Relaxed point defects in La10Bi8O27 (P1)

Each is one defect in a periodic cell, named by the atoms that it adds and removes. Nearby atoms may have rearranged, and its site needn't be the most stable one. Unless it was free, the lattice is the bulk crystal's, which may come from another functional.

W in place of one Bi atom (Bi15La20O54W, charge +1), loosely relaxed in HSE06:
90
Lattice="-6.1621 10.194 0.0007 -6.1591 3.0633 9.7539 10.2823 10.1937 -0.0008" pbc="T T T"
La 2.023 10.167 0.018
La -2.004 10.27 0.038
La -6.165 10.219 0.061
O 6.152 8.034 0.513
O -0.033 4.255 0.642
O -2.105 7.996 0.582
O 1.974 7.87 0.685
O 6.137 14.39 0.736
O 4.253 18.095 0.703
O 4.108 11.307 0.798
O 8.209 11.299 0.804
O -2.157 14.439 0.759
O 2.16 14.406 0.824
O -4.076 11.323 0.851
O -0.022 11.402 0.916
O 4.311 6.671 2.294
O 1.844 16.879 2.288
O -3.947 6.535 2.423
O -0.164 6.569 2.392
O 2.035 10.331 2.431
O 6.146 10.436 2.424
O -6.182 10.401 2.465
O -2.013 10.395 2.498
Bi -0.336 4.508 2.699
Bi -3.791 4.471 2.787
Bi -2.103 14.873 2.795
Bi 2.118 14.906 2.84
Bi 4.081 11.1 2.938
La -0.014 18.285 2.939
La 2.016 7.72 2.996
La -2.057 7.982 3.003
Bi 0.055 11.046 3.032
Bi -4.141 11.087 3.004
Bi 8.209 11.106 2.954
La 4.144 17.962 3.031
O -4.01 15.335 3.31
O 4.021 15.421 3.327
O -4.143 9.107 3.764
O 4.078 9.164 3.848
O 0.037 9.09 3.855
O 2.061 19.363 3.852
O -0.044 17.619 5.425
O 2.044 7.379 5.503
O -6.135 7.483 5.539
O -2.084 7.465 5.455
O -8.86 12.407 5.808
O 4.692 12.422 5.9
O -4.189 11.35 6.13
La -2.13 18.716 6.231
La 2.067 18.697 6.241
Bi -2.09 5.501 6.31
La 0.005 8.571 6.298
La -4.11 8.776 6.27
Bi -4.153 15.604 6.294
Bi -0.02 15.629 6.278
Bi 4.182 15.655 6.26
Bi -6.138 11.979 6.495
Bi -2.072 12.022 6.523
Bi 2.012 12.079 6.565
W -0.002 22.053 6.687
O 1.998 10.009 6.783
O -2.096 16.307 6.802
O 2.065 16.308 6.766
O -0.019 20.26 6.775
O -4.083 6.219 6.865
O -1.845 9.995 6.881
O -6.194 16.375 6.851
O -6.479 10.001 6.953
O 0.049 12.594 7.027
O -6.156 5.179 8.436
O -10.237 12.438 8.385
O -8.206 15.406 8.44
O -0.007 15.482 8.389
O -6.127 12.38 8.541
O -4.148 15.411 8.461
O -8.344 8.553 8.631
O -4.132 8.661 8.59
O 2.348 12.211 8.595
O -2.292 12.271 8.565
O -2.047 18.795 8.587
O 0.067 8.576 8.704
La -4.138 6.396 9.296
La -6.148 16.546 9.316
La -2.079 16.534 9.308
La 2.068 16.514 9.271
La -6.21 9.82 9.509
La -2.051 9.844 9.497
La -0.021 13.245 9.523
La -4.107 20.028 9.507
La 0.019 19.842 9.693

W in place of one Bi atom (Bi15La20O54W, charge +2, atomic moments summing to 0.6 μB), loosely relaxed in HSE06:
90
Lattice="-6.1621 10.194 0.0007 -6.1591 3.0633 9.7539 10.2823 10.1937 -0.0008" pbc="T T T"
La -2 10.292 0.033
La -6.168 10.217 0.059
O 6.142 7.983 0.533
O -2.112 8.029 0.583
O 0.015 4.245 0.734
O 1.972 7.899 0.672
O -2.076 14.446 0.678
O 2.095 14.405 0.722
O 4.283 18.107 0.713
O -4.086 11.338 0.847
O 4.119 11.31 0.783
O 8.196 11.302 0.79
O 6.043 14.389 0.842
O -0.004 11.405 0.903
O 4.204 6.631 2.343
O 1.934 16.833 2.308
O -0.177 6.627 2.389
O 2.056 10.346 2.421
O 6.144 10.353 2.392
O -3.853 6.516 2.452
O -6.204 10.396 2.461
O -2.017 10.476 2.511
Bi -1.978 14.791 2.71
Bi 1.948 14.801 2.745
Bi 0.05 4.623 2.758
Bi 4.107 11.081 2.919
Bi 8.172 11.073 2.938
Bi 6.012 14.741 2.882
La -0.013 18.194 2.938
La 2.052 7.842 2.98
La -2.049 8.067 3.014
Bi -4.146 11.114 2.998
Bi 0.068 11.105 3.016
La 4.097 18.042 3.029
O -4.107 15.15 3.124
O 4.069 15.348 3.205
O -4.145 9.138 3.758
O 4.079 9.142 3.827
O 2.051 19.324 3.839
O 0.044 9.159 3.853
O 2.061 7.364 5.447
O -2.075 7.488 5.446
O -0.046 17.614 5.441
O -6.161 7.483 5.515
O -8.81 12.401 5.853
O 4.75 12.486 5.854
O -4.179 11.352 6.147
La -2.122 18.716 6.227
Bi -2.084 5.52 6.294
La 0.024 8.589 6.283
La -4.113 8.789 6.266
Bi -4.144 15.6 6.29
Bi -0.025 15.628 6.28
Bi 4.161 15.673 6.29
La 2.046 18.7 6.257
Bi -6.132 11.984 6.492
Bi -2.062 12.017 6.512
Bi 2.032 12.079 6.563
W 0.013 22.069 6.688
O -4.095 6.224 6.846
O 2.03 10.006 6.764
O -2.094 16.312 6.802
O 2.053 16.318 6.794
O -6.171 16.38 6.822
O -0.037 20.274 6.757
O -1.844 9.991 6.88
O -6.492 10.006 6.952
O 0.067 12.573 7.017
O -6.169 5.217 8.446
O -10.251 12.443 8.391
O -8.205 15.41 8.415
O -4.132 15.388 8.426
O -0.008 15.48 8.401
O -6.132 12.371 8.541
O -4.137 8.668 8.587
O 2.35 12.191 8.6
O -2.27 12.268 8.56
O -2.041 18.797 8.585
O -8.352 8.541 8.67
O 0.081 8.594 8.661
La -4.114 6.403 9.275
La -2.084 16.526 9.283
La 2.053 16.49 9.265
La -6.137 16.563 9.292
La -2.045 9.845 9.47
La -6.214 9.861 9.493
La -0.022 13.213 9.519
La -4.099 20.003 9.486
La -4.127 13.243 9.742
La 0.02 19.861 9.703

V in place of one Bi atom (Bi15La20O54V), relaxed in r2SCAN:
90
Lattice="-6.1621 10.194 0.0007 -6.1591 3.0633 9.7539 10.2823 10.1937 -0.0008" pbc="T T T"
O 6.143 8.038 0.491
O -0.005 4.246 0.64
O -2.042 7.965 0.59
O 1.998 7.888 0.67
O -2.153 14.429 0.749
O 6.134 14.379 0.706
O 4.169 18.07 0.705
O -4.074 11.343 0.807
O 4.109 11.323 0.788
O 8.213 11.316 0.793
O 2.122 14.373 0.829
O -0.038 11.393 0.871
O 4.317 6.668 2.289
O 1.816 16.856 2.301
O -3.969 6.548 2.416
O -0.127 6.568 2.41
O -6.169 10.408 2.437
O 2.032 10.369 2.419
O 6.152 10.466 2.406
O -2.026 10.377 2.455
Bi -0.308 4.495 2.711
Bi -3.82 4.473 2.768
Bi -2.09 14.862 2.797
Bi 4.094 11.147 2.94
Bi 8.219 11.132 2.947
Bi 2.092 14.873 2.857
La -0.016 18.301 2.934
La 2.032 7.75 3
La -2.053 7.963 2.997
Bi -4.135 11.112 2.982
Bi 0.029 11.078 3
La 4.133 17.967 3.033
O -4.007 15.35 3.323
O 4.018 15.4 3.313
O -4.142 9.119 3.758
O 0.037 9.111 3.84
O 4.071 9.189 3.833
O 2.074 19.369 3.835
O -2.078 7.47 5.439
O -0.045 17.644 5.381
O 2.062 7.415 5.486
O -6.143 7.485 5.519
O -4.202 11.404 6.058
O 4.712 12.242 6.147
O -8.866 12.263 6.104
La -4.123 8.81 6.239
Bi -4.132 15.616 6.25
Bi -0.019 15.637 6.245
Bi 4.174 15.637 6.222
La -2.089 18.806 6.242
Bi -2.097 5.476 6.255
La 0.015 8.592 6.269
La 2.033 18.757 6.252
Bi -6.204 11.988 6.446
Bi -2.069 12.058 6.467
Bi 2.091 12.114 6.528
O 2.053 16.324 6.749
O -4.089 6.217 6.819
O -1.848 10.02 6.842
O 2.013 10.038 6.759
O -2.08 16.343 6.793
O -6.186 16.37 6.811
O -6.431 9.986 6.932
O 0.073 12.639 6.935
O -0.008 20.168 6.948
V -0.002 21.92 6.869
O -6.158 5.172 8.409
O -8.211 15.4 8.399
O -4.14 15.41 8.436
O -0.008 15.475 8.37
O -2.276 12.302 8.525
O -6.135 12.386 8.502
O -4.106 8.67 8.572
O -10.262 12.194 8.561
O 2.303 12.236 8.589
O -2.097 18.802 8.606
O -8.289 8.559 8.652
O 0.048 8.582 8.679
La -4.135 6.383 9.27
La -6.158 16.532 9.295
La -2.079 16.537 9.302
La 2.073 16.513 9.269
La -6.207 9.8 9.502
La -2.05 9.856 9.472
La -0.003 13.254 9.476
La -4.102 20.034 9.504
La 0.014 19.903 9.618
La -4.138 13.249 9.738
La -8.202 13.281 9.703
La -12.294 13.253 9.751

V in place of one Bi atom (Bi15La20O54V, charge -2), loosely relaxed in r2SCAN:
90
Lattice="-6.1621 10.194 0.0007 -6.1591 3.0633 9.7539 10.2823 10.1937 -0.0008" pbc="T T T"
La 2.09 10.19 0.014
O -2.088 7.991 0.518
O 6.237 8.041 0.521
O 6.122 14.493 0.635
O 2.095 7.866 0.697
O -2.046 14.416 0.686
O 4.059 18.112 0.704
O 0.131 4.213 0.753
O -0.049 11.341 0.8
O -4.049 11.381 0.771
O 4.167 11.368 0.785
O 8.188 11.375 0.832
O 2.008 14.254 0.949
O -0.158 6.618 2.329
O 4.329 6.642 2.308
O -4.093 6.67 2.378
O -6.156 10.438 2.446
O -2.041 10.381 2.427
O 2.041 10.384 2.431
O 6.184 10.479 2.486
V 1.62 14.962 2.484
O 1.95 16.672 2.462
Bi -3.891 4.573 2.736
Bi -1.681 14.793 2.706
Bi 0.117 4.61 2.809
La -2.071 7.994 2.93
Bi 0.018 11.092 2.941
Bi -4.049 11.163 2.939
La 2.103 7.751 2.993
La -6.134 7.96 3.002
Bi 4.083 11.168 2.977
Bi 8.222 11.163 2.96
La 0.001 18.292 2.954
O 2.121 5.165 3.212
O 4.096 9.132 3.713
O -4.13 9.172 3.729
O 0.028 9.121 3.81
O 2.092 19.374 3.818
O 1.957 14.112 3.875
O -6.127 7.423 5.407
O -2.098 7.456 5.382
O -0.018 17.662 5.363
O 2.137 7.447 5.481
O -4.076 11.29 6.012
O 4.123 11.26 5.957
Bi -2.102 5.449 6.213
La 0.019 8.543 6.233
La -4.086 8.849 6.207
Bi -4.014 15.648 6.249
La -2.028 19.022 6.208
Bi 0.024 15.642 6.261
Bi 4.128 15.642 6.251
La 2.063 18.755 6.272
Bi 2.069 12.098 6.414
Bi -6.137 12.042 6.489
Bi -2.022 12.041 6.476
Bi 0.003 22.211 6.48
O -6.149 16.298 6.722
O -4.124 6.173 6.8
O 1.784 10.049 6.85
O -2.012 16.369 6.839
O 2.087 16.373 6.841
O -6.385 9.992 6.858
O -1.762 9.997 6.879
O 0.241 20.167 6.912
O -8.209 12.661 7.046
O 0.017 12.818 7.038
O -6.153 5.223 8.413
O -4.092 15.423 8.426
O -8.206 15.492 8.356
O 0.033 15.551 8.42
O -10.535 12.258 8.549
O 2.332 12.306 8.509
O -4.072 8.692 8.552
O -5.898 12.248 8.566
O -2.263 12.25 8.552
O -2.117 18.875 8.589
O 0.074 8.542 8.678
O -8.164 8.583 8.697
La -6.162 16.498 9.239
La -4.088 6.4 9.252
La -2.027 16.584 9.293
La -4.108 20.152 9.346
La -8.227 13.227 9.443
La 0 13.29 9.437
La 2.075 16.59 9.354
La -2.009 9.847 9.461
La -6.148 9.853 9.472
La 0.006 20.033 9.487
La -6.149 3.112 9.745

V in place of one Bi atom (Bi15La20O54V, charge -1, atomic moments summing to 0.8 μB), loosely relaxed in r2SCAN:
90
Lattice="-6.1621 10.194 0.0007 -6.1591 3.0633 9.7539 10.2823 10.1937 -0.0008" pbc="T T T"
La 2.098 10.191 0.008
O -2.071 8.006 0.545
O 6.217 7.991 0.531
O 2.092 7.866 0.725
O 6.118 14.5 0.671
O 4.106 18.131 0.684
O 0.066 4.164 0.795
O -4.05 11.387 0.772
O -0.016 11.366 0.821
O 4.177 11.369 0.766
O 8.18 11.385 0.806
O -2.094 14.384 0.764
O 2.147 14.461 0.795
O -4.109 6.626 2.407
O -0.173 6.58 2.403
O 4.333 6.56 2.389
O -2.031 10.429 2.447
O 2.063 10.375 2.446
O 6.199 10.405 2.435
O -6.17 10.489 2.44
V 2.57 14.995 2.449
O 2.102 16.73 2.42
Bi 5.539 14.797 2.706
Bi 0.035 4.582 2.805
Bi -2.039 14.758 2.782
Bi -4.062 11.185 2.938
Bi 8.184 11.171 2.935
La 2.085 7.886 3.011
La -6.148 8.028 2.989
La -2.097 8.035 2.951
Bi 0.029 11.12 2.954
Bi 4.134 11.142 2.953
La 0.065 18.223 2.951
O -4.081 15.132 3.17
O 4.125 9.11 3.68
O -4.121 9.203 3.73
O 0.028 9.136 3.8
O 2.105 14.072 3.762
O 2.091 19.405 3.833
O -6.105 7.449 5.413
O 2.124 7.42 5.432
O -2.09 7.462 5.379
O -0.001 17.655 5.368
O 4.138 11.265 5.936
O -4.084 11.295 6.026
Bi -2.088 5.457 6.242
La -4.088 8.856 6.219
Bi 0.035 15.629 6.224
Bi 4.139 15.666 6.241
La -2.007 19.034 6.19
La 0.015 8.542 6.253
Bi -4.041 15.64 6.265
La 2.07 18.766 6.276
Bi 2.076 12.067 6.42
Bi -2.025 12.032 6.476
Bi -6.137 12.061 6.495
Bi 0.02 22.225 6.473
O -4.108 6.173 6.808
O -6.131 16.323 6.771
O -2.019 16.342 6.783
O 2.094 16.365 6.804
O -6.394 10.013 6.879
O -1.778 9.988 6.893
O 1.809 10.012 6.857
O 0.262 20.183 6.91
O -8.198 12.726 7.048
O 0.01 12.778 7.034
O -6.158 5.239 8.398
O -4.087 15.416 8.427
O -8.187 15.539 8.384
O 0.039 15.53 8.377
O -10.511 12.287 8.54
O 2.326 12.284 8.515
O -2.06 18.887 8.548
O -4.101 8.681 8.573
O -2.268 12.233 8.555
O -5.901 12.255 8.577
O 0.024 8.542 8.695
O -8.154 8.575 8.706
La -4.099 6.385 9.238
La -2.019 16.585 9.225
La -6.117 16.524 9.283
La 2.048 16.558 9.296
La -6.17 9.87 9.447
La -8.221 13.252 9.445
La 0.006 13.253 9.429
La -4.082 20.102 9.383
La -2.013 9.849 9.457
La 0.006 20.045 9.491
La -6.152 3.105 9.725

V in place of one Bi atom (Bi15La20O54V, charge +1, atomic moments summing to 0.6 μB), loosely relaxed in r2SCAN:
90
Lattice="-6.1621 10.194 0.0007 -6.1591 3.0633 9.7539 10.2823 10.1937 -0.0008" pbc="T T T"
O 6.148 8.014 0.513
O -2.046 7.978 0.603
O 0.014 4.247 0.687
O 2.006 7.895 0.669
O -2.123 14.419 0.743
O 4.167 18.08 0.71
O 4.109 11.326 0.784
O 8.211 11.318 0.786
O -4.074 11.353 0.802
O 2.096 14.349 0.825
O 6.113 14.375 0.766
O -0.03 11.399 0.864
O 4.28 6.631 2.339
O 1.852 16.814 2.346
O -3.949 6.556 2.434
O -0.136 6.59 2.409
O -6.168 10.402 2.432
O 2.035 10.367 2.416
O 6.151 10.451 2.405
O -2.03 10.412 2.464
Bi -0.089 4.538 2.747
Bi 6.229 14.702 2.821
Bi -2.115 14.82 2.776
Bi 2.112 14.824 2.838
Bi 4.1 11.139 2.93
Bi 8.212 11.134 2.939
La -0.015 18.281 2.943
La 2.034 7.828 2.993
La -2.049 7.999 3.009
Bi -4.134 11.135 2.978
Bi 0.031 11.105 2.992
La 4.129 18.044 3.036
O 2.054 5.066 3.175
O 4.108 15.312 3.171
O -4.139 9.143 3.762
O 0.036 9.144 3.845
O 4.074 9.183 3.826
O 2.068 19.367 3.827
O -2.079 7.475 5.44
O -0.049 17.649 5.391
O 2.068 7.394 5.45
O -6.157 7.477 5.491
O -4.199 11.41 6.067
O -8.863 12.238 6.092
La -4.12 8.818 6.246
O 4.722 12.267 6.151
Bi 4.156 15.647 6.246
Bi -2.098 5.487 6.253
La 0.016 8.587 6.273
Bi -4.128 15.607 6.259
Bi -0.014 15.643 6.252
La -2.098 18.804 6.252
La 2.027 18.765 6.263
Bi -6.204 11.984 6.45
Bi -2.065 12.053 6.467
Bi 2.091 12.105 6.526
O -4.105 6.217 6.81
O -1.849 10.013 6.847
O 2.012 10.029 6.761
O -2.078 16.343 6.797
O 2.049 16.339 6.773
O -6.173 16.36 6.797
O -6.425 9.977 6.935
O 0.076 12.635 6.941
V 0 21.916 6.877
O -0.026 20.162 6.964
O -6.159 5.198 8.412
O -8.214 15.406 8.396
O -4.136 15.403 8.422
O -0.009 15.482 8.381
O -2.265 12.293 8.529
O -6.136 12.377 8.507
O -4.106 8.671 8.579
O -10.249 12.194 8.57
O 2.299 12.229 8.591
O -2.097 18.795 8.616
O -8.291 8.559 8.674
O 0.05 8.582 8.674
La -4.12 6.387 9.254
La -6.162 16.529 9.276
La -2.079 16.531 9.292
La 2.067 16.509 9.273
La -6.213 9.826 9.5
La -2.053 9.859 9.456
La -0.005 13.241 9.478
La -4.095 20.026 9.481
La 0.018 19.916 9.626
La -4.133 13.248 9.728
La -12.297 13.256 9.741
La -8.193 13.284 9.707

V in place of one Bi atom (Bi15La20O54V, charge +2), loosely relaxed in r2SCAN:
90
Lattice="-6.1621 10.194 0.0007 -6.1591 3.0633 9.7539 10.2823 10.1937 -0.0008" pbc="T T T"
O 6.128 8 0.533
O -2.035 7.983 0.624
O 0.005 4.245 0.738
O 1.989 7.915 0.671
O -2.078 14.436 0.704
O 4.198 18.082 0.722
O 4.116 11.331 0.775
O 8.212 11.32 0.774
O -4.082 11.368 0.802
O 2.069 14.342 0.811
O 6.106 14.357 0.822
O -0.029 11.406 0.854
O 4.192 6.623 2.394
O -6.181 10.397 2.426
O 2.044 10.4 2.419
O 6.154 10.442 2.394
O 1.863 16.805 2.364
O -3.895 6.517 2.478
O -0.103 6.592 2.474
O -2.036 10.46 2.474
Bi -2.062 14.793 2.729
Bi 0.013 4.567 2.771
Bi 2.059 14.809 2.81
Bi 8.202 11.135 2.928
Bi 4.118 11.154 2.917
Bi 6.105 14.709 2.86
La -0.024 18.279 2.947
La 2.05 7.939 2.994
La -2.046 8.055 3.021
Bi -4.143 11.144 2.977
Bi 0.028 11.144 2.979
La 4.109 18.099 3.041
O -4.099 14.873 3.176
O 4.087 15.217 3.152
O -4.14 9.15 3.756
O 0.033 9.191 3.847
O 4.079 9.207 3.826
O 2.059 19.368 3.816
O 2.072 7.387 5.408
O -2.077 7.483 5.428
O -0.047 17.652 5.39
O -6.166 7.48 5.473
O -4.2 11.406 6.074
O -8.857 12.199 6.065
La -4.13 8.82 6.248
O 4.731 12.284 6.159
Bi -0.017 15.645 6.249
Bi -2.104 5.5 6.251
La 0.022 8.594 6.271
Bi -4.12 15.61 6.254
Bi 4.155 15.66 6.254
La -2.094 18.806 6.259
La 2.02 18.78 6.264
Bi -6.206 11.984 6.449
Bi -2.063 12.045 6.464
Bi 2.095 12.097 6.532
O -4.108 6.232 6.81
O 2.025 10.02 6.768
O 2.048 16.347 6.771
O -6.171 16.359 6.778
O -2.078 16.351 6.795
O -6.427 9.978 6.939
O -1.858 10.003 6.861
O 0.08 12.623 6.946
V 0.006 21.914 6.872
O -0.039 20.16 6.977
O -6.159 5.217 8.414
O -8.221 15.409 8.384
O -4.128 15.4 8.407
O -0.009 15.489 8.379
O -2.264 12.294 8.526
O -6.145 12.371 8.508
O -4.119 8.676 8.591
O -10.225 12.197 8.565
O 2.303 12.216 8.599
O -2.093 18.792 8.628
O -8.3 8.555 8.684
O 0.07 8.591 8.658
La -4.121 6.393 9.25
La -6.156 16.531 9.246
La -2.08 16.528 9.282
La 2.066 16.491 9.253
La -6.21 9.85 9.484
La -2.059 9.872 9.45
La -0.003 13.233 9.473
La -4.095 20.02 9.468
La 0.025 19.93 9.623
La -12.288 13.253 9.733
La -8.198 13.293 9.709
La -4.132 13.257 9.716

V in place of one Bi atom (Bi15La20O54V, charge +2), loosely relaxed in HSE06:
90
Lattice="-6.1621 10.194 0.0007 -6.1591 3.0633 9.7539 10.2823 10.1937 -0.0008" pbc="T T T"
O 6.12 7.999 0.542
O -2.03 7.988 0.622
O 0.019 4.253 0.74
O 1.989 7.928 0.679
O -2.082 14.438 0.715
O 4.201 18.085 0.719
O -4.082 11.349 0.795
O 4.115 11.321 0.775
O 8.212 11.312 0.768
O -0.031 11.392 0.845
O 2.083 14.346 0.809
O 6.093 14.378 0.809
O 4.175 6.621 2.396
O -6.18 10.386 2.415
O -2.033 10.441 2.447
O 2.038 10.402 2.411
O 6.152 10.426 2.39
O 1.869 16.804 2.353
O -3.899 6.531 2.452
O -0.086 6.595 2.474
Bi -2.069 14.801 2.727
Bi 0.024 4.58 2.76
Bi 6.102 14.736 2.829
Bi 2.071 14.822 2.793
Bi 4.122 11.141 2.907
Bi 8.198 11.108 2.908
La -0.026 18.271 2.942
La -2.042 8.05 3.013
La 2.048 7.963 2.995
Bi -4.138 11.115 2.953
Bi 0.019 11.137 2.962
La 4.109 18.113 3.026
O -4.097 14.817 3.173
O 4.089 15.183 3.159
O -4.133 9.141 3.744
O 0.027 9.197 3.837
O 4.08 9.203 3.806
O 2.056 19.358 3.802
O 2.074 7.395 5.417
O -2.073 7.484 5.438
O -0.05 17.654 5.4
O -6.168 7.487 5.478
O -4.197 11.39 6.101
O -8.875 12.203 6.083
O 4.748 12.274 6.151
Bi -2.103 5.512 6.264
La 0.023 8.597 6.276
La -4.125 8.815 6.261
Bi -4.118 15.634 6.268
Bi -0.02 15.67 6.27
Bi 4.154 15.687 6.273
La -2.089 18.813 6.26
La 2.017 18.779 6.274
Bi -6.192 11.964 6.462
Bi -2.063 12.022 6.493
Bi 2.079 12.086 6.552
O -4.106 6.234 6.821
O 2.021 10.017 6.771
O -6.168 16.374 6.792
O -2.079 16.372 6.805
O 2.043 16.364 6.781
O -1.853 9.993 6.88
V 0.002 21.918 6.867
O -6.427 9.971 6.954
O 0.077 12.596 6.971
O -0.035 20.172 6.967
O -6.166 5.239 8.419
O -8.216 15.434 8.388
O -4.126 15.421 8.41
O -0.01 15.497 8.386
O -10.239 12.202 8.55
O -2.269 12.281 8.54
O -6.136 12.367 8.507
O -4.112 8.673 8.593
O 2.303 12.201 8.606
O -2.105 18.794 8.618
O -8.3 8.555 8.684
O 0.073 8.58 8.659
La 2.061 16.502 9.246
La -4.119 6.398 9.252
La -6.154 16.532 9.252
La -2.077 16.539 9.279
La -6.207 9.854 9.484
La -2.059 9.87 9.455
La -0.008 13.221 9.48
La -4.097 20.026 9.47
La 0.025 19.945 9.601
La -12.292 13.245 9.734
La -8.202 13.288 9.691
La -4.133 13.259 9.716

V in place of one Bi atom (Bi15La20O54V, charge +1, atomic moments summing to 0.6 μB), loosely relaxed in HSE06:
90
Lattice="-6.1621 10.194 0.0007 -6.1591 3.0633 9.7539 10.2823 10.1937 -0.0008" pbc="T T T"
O 6.14 8.02 0.521
O -2.044 7.992 0.601
O 0.027 4.25 0.702
O 2.009 7.904 0.675
O -2.122 14.428 0.742
O 4.183 18.09 0.707
O -4.077 11.345 0.804
O 4.109 11.315 0.781
O 8.21 11.303 0.782
O 2.105 14.349 0.827
O 6.103 14.407 0.753
O -0.035 11.387 0.857
O 4.259 6.639 2.345
O 1.852 16.819 2.341
O -3.952 6.576 2.412
O -0.128 6.6 2.412
O -6.171 10.391 2.424
O -2.031 10.407 2.449
O 2.027 10.359 2.411
O 6.148 10.439 2.404
Bi -0.098 4.56 2.747
Bi 6.231 14.736 2.793
Bi -2.121 14.835 2.761
Bi 2.131 14.845 2.82
Bi 4.104 11.121 2.918
Bi 8.204 11.115 2.926
La -0.018 18.283 2.94
La 2.032 7.85 2.99
La -2.051 8.009 3.001
Bi -4.136 11.108 2.961
Bi 0.024 11.091 2.974
La 4.128 18.052 3.022
O -4.108 15.187 3.171
O 4.111 15.301 3.17
O -4.139 9.138 3.752
O 0.027 9.15 3.844
O 4.073 9.181 3.811
O 2.066 19.362 3.815
O -2.079 7.476 5.446
O -0.045 17.647 5.401
O 2.071 7.401 5.456
O -6.161 7.486 5.499
O -4.195 11.396 6.087
O -8.857 12.191 6.107
O 4.749 12.232 6.123
La -2.088 18.802 6.249
Bi -2.104 5.502 6.265
La 0.017 8.584 6.278
La -4.121 8.814 6.254
Bi -4.125 15.636 6.282
Bi -0.015 15.665 6.275
Bi 4.155 15.678 6.271
La 2.024 18.775 6.27
Bi -6.189 11.965 6.463
Bi -2.063 12.03 6.49
Bi 2.073 12.097 6.548
O -4.106 6.224 6.821
O 2.013 10.026 6.767
O -6.174 16.369 6.805
O -2.077 16.363 6.809
O 2.044 16.364 6.793
O -6.419 9.973 6.949
O -1.847 10.003 6.87
V 0.002 21.911 6.861
O 0.075 12.614 6.963
O -0.028 20.169 6.969
O -6.168 5.227 8.421
O -8.214 15.425 8.395
O -4.137 15.421 8.427
O -0.005 15.498 8.39
O -10.259 12.215 8.536
O -2.274 12.281 8.537
O -6.137 12.369 8.507
O -4.103 8.667 8.578
O 2.305 12.213 8.598
O -2.108 18.799 8.607
O -8.28 8.562 8.676
O 0.064 8.576 8.673
La -4.12 6.395 9.254
La -6.163 16.532 9.269
La -2.078 16.544 9.287
La 2.066 16.521 9.284
La -6.212 9.833 9.5
La -2.051 9.856 9.467
La -0.009 13.239 9.48
La -4.101 20.03 9.491
La 0.019 19.935 9.609
La -4.136 13.246 9.735
La -12.295 13.254 9.745
La -8.204 13.292 9.705

V in place of one Bi atom (Bi15La20O54V), loosely relaxed in HSE06:
90
Lattice="-6.1621 10.194 0.0007 -6.1591 3.0633 9.7539 10.2823 10.1937 -0.0008" pbc="T T T"
O 6.142 8.038 0.495
O -0.011 4.252 0.647
O -2.036 7.973 0.588
O 1.986 7.881 0.675
O 6.139 14.402 0.702
O 4.181 18.072 0.705
O -4.074 11.337 0.804
O 4.108 11.311 0.784
O 8.218 11.306 0.785
O -2.157 14.43 0.755
O 2.136 14.379 0.827
O -0.039 11.381 0.861
O 4.316 6.672 2.276
O 1.822 16.861 2.288
O -3.95 6.563 2.396
O -0.146 6.569 2.409
O -6.166 10.397 2.419
O -2.029 10.376 2.435
O 2.026 10.354 2.409
O 6.154 10.451 2.404
Bi -3.811 4.504 2.746
Bi -0.347 4.51 2.698
Bi -2.092 14.878 2.787
Bi 2.112 14.891 2.838
Bi 4.092 11.113 2.925
Bi 8.221 11.109 2.928
La -0.013 18.296 2.925
La 2.026 7.735 2.993
La -2.053 7.982 2.984
Bi -4.14 11.09 2.962
Bi 0.029 11.054 2.977
La 4.14 17.965 3.022
O -3.99 15.35 3.314
O 4.022 15.413 3.293
O -4.14 9.118 3.751
O 0.029 9.108 3.834
O 4.073 9.171 3.812
O 2.075 19.367 3.822
O -2.083 7.465 5.44
O -0.043 17.648 5.393
O 2.062 7.417 5.494
O -6.144 7.494 5.526
O -4.201 11.388 6.087
O -8.891 12.264 6.106
O 4.731 12.242 6.153
Bi 4.17 15.668 6.246
La -2.087 18.808 6.246
Bi -2.102 5.495 6.279
La 0.011 8.579 6.277
La -4.124 8.801 6.252
Bi -4.126 15.638 6.269
Bi -0.015 15.664 6.265
La 2.033 18.769 6.257
Bi -6.191 11.968 6.461
Bi -2.068 12.031 6.494
Bi 2.074 12.097 6.549
O -4.091 6.221 6.833
O 2.002 10.031 6.762
O -6.187 16.37 6.816
O -2.076 16.361 6.801
O 2.051 16.352 6.763
O -6.428 9.98 6.949
O -1.848 10.003 6.854
O -0.007 20.18 6.946
V -0.004 21.924 6.87
O 0.07 12.611 6.963
O -6.16 5.199 8.415
O -8.211 15.418 8.405
O -4.14 15.422 8.438
O -0.006 15.489 8.377
O -2.283 12.279 8.538
O -6.131 12.384 8.501
O -4.11 8.66 8.575
O -10.261 12.203 8.551
O 2.309 12.221 8.596
O -2.1 18.799 8.6
O -8.288 8.561 8.651
O 0.049 8.569 8.679
La -4.136 6.395 9.275
La -6.157 16.532 9.286
La -2.076 16.549 9.298
La 2.073 16.526 9.266
La -6.214 9.805 9.507
La -2.051 9.845 9.479
La -0.005 13.245 9.482
La -4.099 20.032 9.502
La 0.02 19.919 9.602
La -12.29 13.245 9.748
La -4.14 13.235 9.745
La -8.205 13.278 9.701
